Relaxed point defects in LiYS2 (R-3m)

Each is one defect in a periodic cell, named by the atoms that it adds and removes. Nearby atoms may have rearranged, and its site needn't be the most stable one. Unless it was free, the lattice is the bulk crystal's, which may come from another functional.

Li in place of one S atom (Li13S23Y12, charge +1), relaxed in r2SCAN+rVV10:
48
Lattice="-7.7894 2.2486 -6.1301 -1.9474 -7.8701 -6.1301 -9.7368 1.1243 6.1301" pbc="T T T"
Y -9.746 -3.384 -9.196
S -5.832 -5.626 -7.67
S -11.7 -2.254 -7.693
S -7.789 -2.237 -7.67
Li -12.129 -4.267 -6.211
Li -7.367 -4.253 -6.204
Li -9.713 -1.119 -6.182
Li -9.74 -5.631 -6.109
Li -15.635 -4.504 -6.137
S -7.866 -6.7 -4.716
S -9.739 -3.46 -4.716
S -11.662 0.015 -4.658
S -3.883 -6.744 -4.635
S -17.541 -3.379 -4.611
S -13.672 -3.346 -4.631
S -5.79 -3.341 -4.646
S -7.786 0.013 -4.636
Y -5.85 -5.616 -3.15
Y -7.791 -2.257 -3.154
Y -13.627 -5.618 -3.121
Y -15.593 -2.255 -3.074
Y -11.681 -2.239 -3.129
Y -3.873 -2.235 -3.079
Y -13.622 1.125 -3.129
Y -9.728 1.132 -3.098
Y -5.86 1.125 -3.068
Y -9.734 -5.618 -2.985
S -7.769 -4.484 -1.555
S -13.614 -1.113 -1.576
S -9.722 -1.141 -1.585
S -5.858 -1.134 -1.565
S -1.919 -1.107 -1.575
S -11.693 2.271 -1.584
S -11.7 -4.475 -1.55
S -15.567 2.225 -1.55
Li -7.811 -0.512 -0.092
Li -13.563 -3.365 -0.034
Li -9.774 -3.414 -0.007
Li -5.854 -3.378 -0.043
Li -11.7 -0.01 -0.048
Li -3.884 0.028 -0.048
Li -0.007 0.001 0
Li -15.539 0.058 -0.033
S -9.67 1.165 1.423
S -11.669 -2.257 1.498
S -7.789 -2.293 1.5
S -13.634 1.145 1.498
Y -9.732 -1.12 3.013

Li in place of one S atom (Li13S23Y12, charge +3), loosely relaxed in r2SCAN+rVV10:
48
Lattice="-7.7894 2.2486 -6.1301 -1.9474 -7.8701 -6.1301 -9.7368 1.1243 6.1301" pbc="T T T"
Y -9.727 -3.197 -9.438
S -5.919 -5.663 -7.684
S -11.629 -2.318 -7.715
S -7.862 -2.296 -7.682
Li -15.507 -4.487 -6.177
Li -9.734 -1.241 -6.246
Li -12.186 -4.236 -6.139
Li -7.312 -4.225 -6.101
Li -13.704 -1.167 -6.114
Li -7.825 2.225 -6.107
Li -9.737 -5.631 -5.705
S -7.884 -6.695 -4.663
S -9.738 -3.484 -4.662
S -11.789 -0.061 -4.721
S -3.866 -6.759 -4.621
S -17.559 -3.396 -4.619
S -13.697 -3.379 -4.59
S -5.757 -3.329 -4.603
S -7.792 0.029 -4.623
Y -9.902 1.029 -3.338
Y -5.687 1.037 -3.309
Y -5.836 -5.63 -3.13
Y -11.713 -2.286 -3.088
Y -7.783 -2.241 -3.134
Y -13.676 1.121 -3.086
Y -13.587 -5.63 -3.041
Y -15.621 -2.271 -3.048
Y -3.858 -2.225 -3.005
Y -9.709 -5.611 -2.812
S -13.639 -1.128 -1.563
S -9.724 -1.062 -1.616
S -5.873 -1.044 -1.581
S -11.619 2.221 -1.613
S -11.708 -4.456 -1.465
S -7.713 -4.452 -1.501
S -1.92 -1.111 -1.504
S -15.554 2.203 -1.463
Li -13.634 -3.277 -0.066
Li -15.496 -0.052 -0.062
Li -11.632 0.028 -0.101
Li -3.991 0.06 -0.112
Li -9.695 -3.313 -0.046
Li -7.805 -0.579 -0.022
S -7.824 -2.302 1.542
S -11.664 -2.133 1.461
S -13.519 1.085 1.457
S -9.629 1.186 1.491
Y -9.719 -1.086 3.089

Li in place of one S atom (Li13S23Y12, charge +2, atomic moments summing to 0.4 μB), relaxed in r2SCAN+rVV10:
48
Lattice="-7.7894 2.2486 -6.1301 -1.9474 -7.8701 -6.1301 -9.7368 1.1243 6.1301" pbc="T T T"
Y -9.741 -3.299 -9.297
S -5.871 -5.642 -7.662
S -11.672 -2.285 -7.69
S -7.819 -2.268 -7.662
Li -12.167 -4.241 -6.178
Li -9.729 -1.185 -6.208
Li -15.562 -4.503 -6.139
Li -7.335 -4.238 -6.15
Li -7.82 2.229 -6.118
Li -9.748 -5.632 -5.928
S -7.876 -6.699 -4.688
S -9.739 -3.473 -4.688
S -11.707 -0.014 -4.673
S -3.878 -6.756 -4.628
S -17.55 -3.388 -4.608
S -13.682 -3.356 -4.606
S -5.773 -3.334 -4.624
S -7.789 0.018 -4.629
Y -9.809 1.081 -3.189
Y -5.779 1.082 -3.167
Y -13.611 -5.617 -3.08
Y -5.844 -5.615 -3.139
Y -15.601 -2.263 -3.054
Y -11.692 -2.259 -3.105
Y -7.784 -2.257 -3.14
Y -13.642 1.12 -3.104
Y -3.87 -2.237 -3.04
Y -9.725 -5.616 -2.905
S -13.621 -1.121 -1.558
S -9.718 -1.115 -1.584
S -5.865 -1.1 -1.561
S -11.665 2.257 -1.584
S -11.704 -4.465 -1.509
S -7.745 -4.474 -1.525
S -1.917 -1.11 -1.542
S -15.559 2.212 -1.509
Li -7.806 -0.556 -0.052
Li -11.667 0.008 -0.062
Li -3.942 0.035 -0.076
Li -9.735 -3.355 -0.009
Li -5.882 -3.398 -0.007
Li -13.592 -3.307 -0.046
Li -15.499 -0.001 -0.046
S -7.799 -2.303 1.526
S -11.667 -2.215 1.495
S -13.592 1.121 1.496
S -9.654 1.17 1.458
Y -9.721 -1.112 3.051

Y in place of one S atom (Li12S23Y13, charge +1), loosely relaxed in r2SCAN+rVV10:
48
Lattice="-7.7894 2.2486 -6.1301 -1.9474 -7.8701 -6.1301 -9.7368 1.1243 6.1301" pbc="T T T"
Y -9.767 -3.383 -9.405
S -5.931 -5.657 -7.681
S -11.624 -2.354 -7.685
S -7.882 -2.34 -7.676
Li -6.781 -3.937 -6.35
Y -9.415 -5.357 -6.285
Li -12.405 -4.251 -6.293
Li -15.663 -4.522 -6.17
Li -9.729 -1.118 -6.151
S -3.944 -6.781 -4.685
S -17.542 -3.396 -4.739
S -7.83 -0.032 -4.668
S -7.858 -6.733 -4.634
S -13.705 -3.353 -4.634
S -9.781 -3.389 -4.59
S -5.699 -3.295 -4.555
S -11.715 -0.019 -4.635
Y -5.865 1.098 -3.232
Y -13.598 -5.618 -3.133
Y -5.856 -5.615 -3.13
Y -15.643 -2.282 -3.145
Y -11.746 -2.258 -3.057
Y -7.778 -2.271 -3.109
Y -13.68 1.094 -3.092
Y -9.753 1.112 -3.083
Y -3.847 -2.227 -2.982
Y -9.759 -5.63 -2.921
S -9.764 -1.164 -1.568
S -5.875 -1.061 -1.552
S -11.746 2.235 -1.583
S -11.739 -4.482 -1.5
S -7.731 -4.475 -1.515
S -13.697 -1.143 -1.545
S -1.9 -1.101 -1.538
S -15.592 2.198 -1.511
Li -7.899 -0.685 -0.158
Li -9.782 -3.424 -0.051
Li -13.504 -3.359 -0.031
Li -5.866 -3.393 -0.011
Li -11.743 -0.023 -0.015
Li -3.873 -0.001 -0.03
Li -0.035 -0.031 -0.036
Li -15.496 0.113 -0.019
S -9.57 1.237 1.381
S -7.818 -2.313 1.485
S -11.674 -2.211 1.48
S -13.597 1.114 1.489
Y -9.719 -1.099 3.001

Y in place of one S atom (Li12S23Y13, charge +3), loosely relaxed in r2SCAN+rVV10:
48
Lattice="-7.7894 2.2486 -6.1301 -1.9474 -7.8701 -6.1301 -9.7368 1.1243 6.1301" pbc="T T T"
Y -9.754 -3.37 -9.363
S -5.937 -5.652 -7.675
S -11.644 -2.289 -7.711
S -7.859 -2.3 -7.678
Li -12.49 -4.052 -6.332
Li -7.033 -4.044 -6.285
Y -9.754 -5.666 -6.179
Li -9.722 -1.105 -6.246
Li -15.596 -4.543 -6.09
Li -13.642 -1.134 -6.105
S -3.923 -6.731 -4.721
S -9.74 -3.489 -4.669
S -17.528 -3.366 -4.712
S -11.725 -0.019 -4.691
S -7.798 -0.025 -4.728
S -7.878 -6.699 -4.645
S -13.706 -3.341 -4.571
S -5.716 -3.299 -4.61
Y -9.757 1.117 -3.265
Y -5.813 -5.591 -3.164
Y -7.755 -2.238 -3.182
Y -5.852 1.115 -3.246
Y -13.654 -5.595 -3.052
Y -15.633 -2.277 -3.076
Y -11.713 -2.225 -3.095
Y -13.623 1.09 -3.083
Y -3.838 -2.21 -3.039
Y -9.718 -5.609 -2.747
S -13.64 -1.133 -1.556
S -9.708 -1.087 -1.625
S -5.87 -1.058 -1.588
S -11.631 2.259 -1.614
S -11.728 -4.437 -1.503
S -7.696 -4.434 -1.537
S -1.904 -1.095 -1.542
S -15.549 2.186 -1.498
Li -7.818 -0.974 -0.229
Li -11.75 -0.038 -0.065
Li -3.876 0.009 -0.104
Li -9.801 -3.368 0.043
Li -13.53 -3.29 -0.007
Li -15.458 0.05 -0.012
Li -0.046 -0.02 -0.007
S -11.646 -2.195 1.489
S -13.568 1.136 1.485
S -9.665 1.171 1.508
S -7.798 -2.322 1.567
Y -9.725 -1.147 3.077

Y in place of one S atom (Li12S23Y13, charge +5), loosely relaxed in r2SCAN+rVV10:
48
Lattice="-7.7894 2.2486 -6.1301 -1.9474 -7.8701 -6.1301 -9.7368 1.1243 6.1301" pbc="T T T"
Y -9.745 -3.166 -9.589
S -6.046 -5.683 -7.694
S -11.56 -2.393 -7.722
S -7.938 -2.375 -7.7
Li -12.497 -4.087 -6.289
Li -9.732 -1.21 -6.29
Li -6.976 -4.011 -6.244
Y -9.697 -5.631 -6.07
Li -15.493 -4.515 -6.147
Li -7.852 2.216 -6.119
Li -13.766 -1.203 -6.011
S -11.855 -0.095 -4.768
S -3.906 -6.748 -4.706
S -17.56 -3.384 -4.713
S -7.803 -0.005 -4.711
S -7.889 -6.686 -4.596
S -9.73 -3.505 -4.621
S -5.691 -3.285 -4.559
S -13.724 -3.379 -4.547
Y -9.947 1.007 -3.477
Y -5.676 1.024 -3.467
Y -7.749 -2.217 -3.153
Y -5.789 -5.598 -3.138
Y -15.658 -2.293 -3.075
Y -11.744 -2.272 -3.069
Y -13.677 1.083 -3.057
Y -13.614 -5.597 -2.985
Y -3.837 -2.214 -2.945
Y -9.709 -5.602 -2.658
S -9.715 -1.011 -1.654
S -13.666 -1.148 -1.556
S -5.914 -0.935 -1.598
S -11.571 2.212 -1.647
S -7.665 -4.42 -1.495
S -1.907 -1.096 -1.478
S -11.729 -4.419 -1.434
S -15.537 2.175 -1.433
Li -7.843 -0.946 -0.18
Li -3.967 0.046 -0.152
Li -11.681 0.003 -0.147
Li -9.722 -3.283 -0.017
Li -13.574 -3.195 -0.029
Li -15.393 -0.035 -0.03
S -11.65 -2.05 1.452
S -13.445 1.061 1.454
S -9.601 1.21 1.53
S -7.84 -2.319 1.589
Y -9.712 -1.112 3.14

Y in place of one S atom (Li12S23Y13, charge +2, atomic moments summing to 0.6 μB), loosely relaxed in r2SCAN+rVV10:
48
Lattice="-7.7894 2.2486 -6.1301 -1.9474 -7.8701 -6.1301 -9.7368 1.1243 6.1301" pbc="T T T"
Y -9.776 -3.366 -9.404
S -5.936 -5.659 -7.7
S -11.635 -2.344 -7.683
S -7.876 -2.333 -7.695
Li -6.791 -3.937 -6.359
Y -9.463 -5.391 -6.289
Li -12.413 -4.247 -6.295
Li -15.645 -4.534 -6.158
Li -9.727 -1.117 -6.161
Li -13.649 -1.14 -6.129
S -3.943 -6.772 -4.684
S -17.548 -3.393 -4.738
S -7.833 -0.03 -4.677
S -7.864 -6.721 -4.64
S -13.698 -3.358 -4.622
S -9.758 -3.405 -4.6
S -11.708 -0.013 -4.636
S -5.716 -3.3 -4.541
Y -5.851 1.08 -3.259
Y -15.639 -2.284 -3.151
Y -13.607 -5.619 -3.116
Y -5.846 -5.616 -3.127
Y -11.738 -2.247 -3.078
Y -7.771 -2.25 -3.108
Y -13.666 1.091 -3.101
Y -9.752 1.122 -3.102
Y -3.849 -2.228 -2.98
Y -9.749 -5.631 -2.867
S -9.761 -1.152 -1.574
S -13.695 -1.149 -1.554
S -11.748 2.237 -1.592
S -11.738 -4.475 -1.508
S -7.733 -4.47 -1.523
S -5.877 -1.056 -1.547
S -1.901 -1.099 -1.543
S -15.59 2.191 -1.51
Li -7.901 -0.715 -0.147
Li -9.788 -3.4 -0.032
Li -13.508 -3.345 -0.023
Li -11.745 -0.027 -0.04
Li -3.872 0.001 -0.038
Li -0.048 -0.035 -0.026
Li -15.487 0.099 -0.011
S -9.573 1.223 1.403
S -7.818 -2.315 1.503
S -11.676 -2.194 1.482
S -13.579 1.102 1.485
Y -9.724 -1.112 3.021

Y in place of one S atom (Li12S23Y13, charge +4, atomic moments summing to 0.5 μB), loosely relaxed in r2SCAN+rVV10:
48
Lattice="-7.7894 2.2486 -6.1301 -1.9474 -7.8701 -6.1301 -9.7368 1.1243 6.1301" pbc="T T T"
Y -9.752 -3.276 -9.464
S -5.991 -5.667 -7.68
S -11.612 -2.332 -7.715
S -7.899 -2.338 -7.684
Li -12.491 -4.06 -6.306
Li -7.011 -4.033 -6.256
Li -9.731 -1.153 -6.265
Y -9.735 -5.655 -6.145
Li -15.541 -4.531 -6.113
Li -13.696 -1.165 -6.068
S -3.918 -6.739 -4.715
S -9.74 -3.502 -4.654
S -17.542 -3.374 -4.713
S -11.773 -0.048 -4.722
S -7.803 -0.019 -4.722
S -7.888 -6.694 -4.629
S -13.713 -3.352 -4.559
S -5.703 -3.292 -4.591
Y -9.849 1.064 -3.359
Y -5.772 1.071 -3.346
Y -5.809 -5.589 -3.154
Y -7.751 -2.236 -3.17
Y -15.642 -2.282 -3.07
Y -11.725 -2.243 -3.083
Y -13.645 1.087 -3.072
Y -13.638 -5.592 -3.023
Y -3.842 -2.213 -3
Y -9.712 -5.605 -2.713
S -13.648 -1.137 -1.55
S -9.706 -1.054 -1.632
S -5.889 -1.008 -1.591
S -11.604 2.243 -1.624
S -11.726 -4.428 -1.476
S -7.685 -4.429 -1.516
S -1.906 -1.096 -1.519
S -15.542 2.183 -1.472
Li -7.822 -0.964 -0.198
Li -11.715 -0.018 -0.101
Li -3.921 0.024 -0.127
Li -9.761 -3.323 0.02
Li -13.544 -3.235 -0.018
Li -15.416 0.009 -0.021
Li -0.061 -0.03 -0.003
S -11.649 -2.143 1.474
S -13.525 1.108 1.472
S -9.636 1.189 1.516
S -7.81 -2.324 1.578
Y -9.715 -1.135 3.104

Y in place of one Li atom (Li11S24Y13, charge +2), relaxed in r2SCAN+rVV10:
48
Lattice="-7.7894 2.2486 -6.1301 -1.9474 -7.8701 -6.1301 -9.7368 1.1243 6.1301" pbc="T T T"
Y -9.733 -3.34 -9.075
S -9.725 -5.618 -7.596
S -5.79 -5.621 -7.644
S -11.706 -2.231 -7.633
S -7.761 -2.207 -7.646
Li -15.51 -4.471 -6.148
Li -11.696 -4.48 -6.131
Li -7.759 -4.475 -6.126
Li -3.942 -4.417 -6.13
Li -9.792 -1.161 -6.111
S -7.758 -6.758 -4.636
S -3.87 -6.763 -4.568
S -17.548 -3.385 -4.578
S -5.862 -3.384 -4.609
S -13.636 -3.344 -4.631
S -9.73 -3.342 -4.636
S -11.644 0.022 -4.601
S -7.792 0.028 -4.565
Y -13.665 -5.608 -3.188
Y -9.718 -5.614 -3.201
Y -3.925 -2.266 -3.097
Y -11.675 -2.225 -3.1
Y -13.605 1.119 -3.098
Y -5.868 -5.617 -3.035
Y -7.797 -2.277 -3.034
Y -15.553 -2.236 -3.036
Y -9.758 1.113 -2.932
Y -5.808 1.111 -2.946
S -11.682 -4.528 -1.566
S -1.927 -1.116 -1.558
S -15.603 2.262 -1.566
S -7.83 -4.524 -1.533
S -9.742 -1.16 -1.498
S -5.839 -1.153 -1.503
S -13.613 -1.116 -1.526
S -11.716 2.259 -1.497
Li -5.843 -3.373 -0.003
Li -9.708 -3.339 -0.021
Li -15.533 -0.082 -0.004
Li -11.719 -0.024 -0.01
Li -7.775 -0.032 0
Li -3.962 -0.013 0.014
Y 0 -0.002 -0.002
S -11.713 -2.291 1.513
S -7.765 -2.27 1.5
S -13.682 1.119 1.512
S -9.75 1.117 1.463
Y -9.738 -1.161 2.942

Li in place of one Y atom (Li26S50Y24, charge -2), relaxed in r2SCAN+rVV10:
100
Lattice="-9.7368 -5.6215 6.1301 0 11.243 6.1301 -9.7368 5.6215 -6.1301" pbc="T T T"
Y -11.689 4.492 -3.062
Y -7.783 4.491 -3.061
Y -9.734 7.876 -3.061
S -15.579 2.248 -1.525
S -11.681 2.243 -1.536
S -7.79 2.242 -1.535
S -3.892 2.246 -1.523
S -13.632 5.624 -1.535
S -9.736 5.62 -1.538
S -5.838 5.626 -1.537
S -11.689 8.995 -1.536
S -7.783 8.993 -1.534
S -9.735 12.369 -1.525
Li -3.923 -0.002 0.001
Li 0.002 -0.001 0
Li -17.51 3.397 0
Li -1.961 3.397 -0.001
Li -3.893 6.744 0
Li -13.629 10.116 0.001
Li -5.841 10.119 -0.001
Li -7.773 13.464 0
Li -13.566 3.409 0.058
Li -5.906 3.41 0.057
Li -9.735 3.486 0.118
Li -11.58 6.685 0.119
Li -7.887 6.688 0.118
Li -9.736 10.042 0.058
S -17.525 1.121 1.518
S -13.624 1.123 1.525
S -9.736 1.124 1.512
S -5.848 1.125 1.524
S -1.945 1.122 1.518
S -15.573 4.502 1.524
S -11.7 4.486 1.494
S -7.771 4.486 1.495
S -3.898 4.5 1.526
S -13.63 7.866 1.513
S -9.736 7.889 1.495
S -5.841 7.869 1.51
S -11.685 11.234 1.525
S -7.786 11.233 1.526
S -9.736 14.614 1.518
Y -13.623 -1.117 3.065
Y -9.736 -1.111 3.067
Y -5.846 -1.113 3.065
Y -15.565 2.256 3.062
Y -11.642 2.321 3.064
Y -7.829 2.319 3.065
Y -3.906 2.252 3.062
Y -17.514 5.618 3.065
Y -13.547 5.619 3.065
Li -9.736 5.616 3.064
Y -5.924 5.623 3.064
Y -1.957 5.621 3.064
Y -11.642 8.921 3.065
Y -7.829 8.919 3.066
Y -15.564 8.989 3.067
Y -3.906 8.985 3.068
Y -13.625 12.354 3.065
Y -9.736 12.352 3.062
Y -5.847 12.357 3.065
S -9.735 -3.374 4.611
S -11.684 0.007 4.604
S -7.786 0.006 4.605
S -13.63 3.372 4.619
S -9.735 3.353 4.634
S -5.84 3.375 4.617
S -15.573 6.741 4.603
S -3.897 6.739 4.605
S -11.701 6.755 4.635
S -7.77 6.754 4.636
S -17.526 10.118 4.612
S -13.623 10.116 4.605
S -9.735 10.116 4.617
S -5.847 10.118 4.605
S -1.946 10.119 4.611
Li -11.584 4.553 6.012
Li -7.885 4.555 6.012
Li -9.738 7.75 6.01
Li -5.84 1.124 6.128
Li -9.735 1.199 6.071
Li -13.566 7.831 6.073
Li -5.905 7.832 6.071
Li -1.961 7.843 6.13
Li -15.548 11.242 6.128
Li -11.683 11.242 6.129
Li -7.789 11.241 6.131
S -9.736 -1.128 7.653
S -11.688 2.247 7.664
S -7.782 2.245 7.666
S -13.633 5.615 7.666
S -9.735 5.621 7.667
S -5.838 5.617 7.664
S -15.579 8.995 7.653
S -11.681 8.998 7.664
S -7.789 8.997 7.666
S -3.892 8.993 7.654
Y -9.735 3.366 9.19
Y -11.689 6.749 9.191
Y -7.782 6.747 9.191
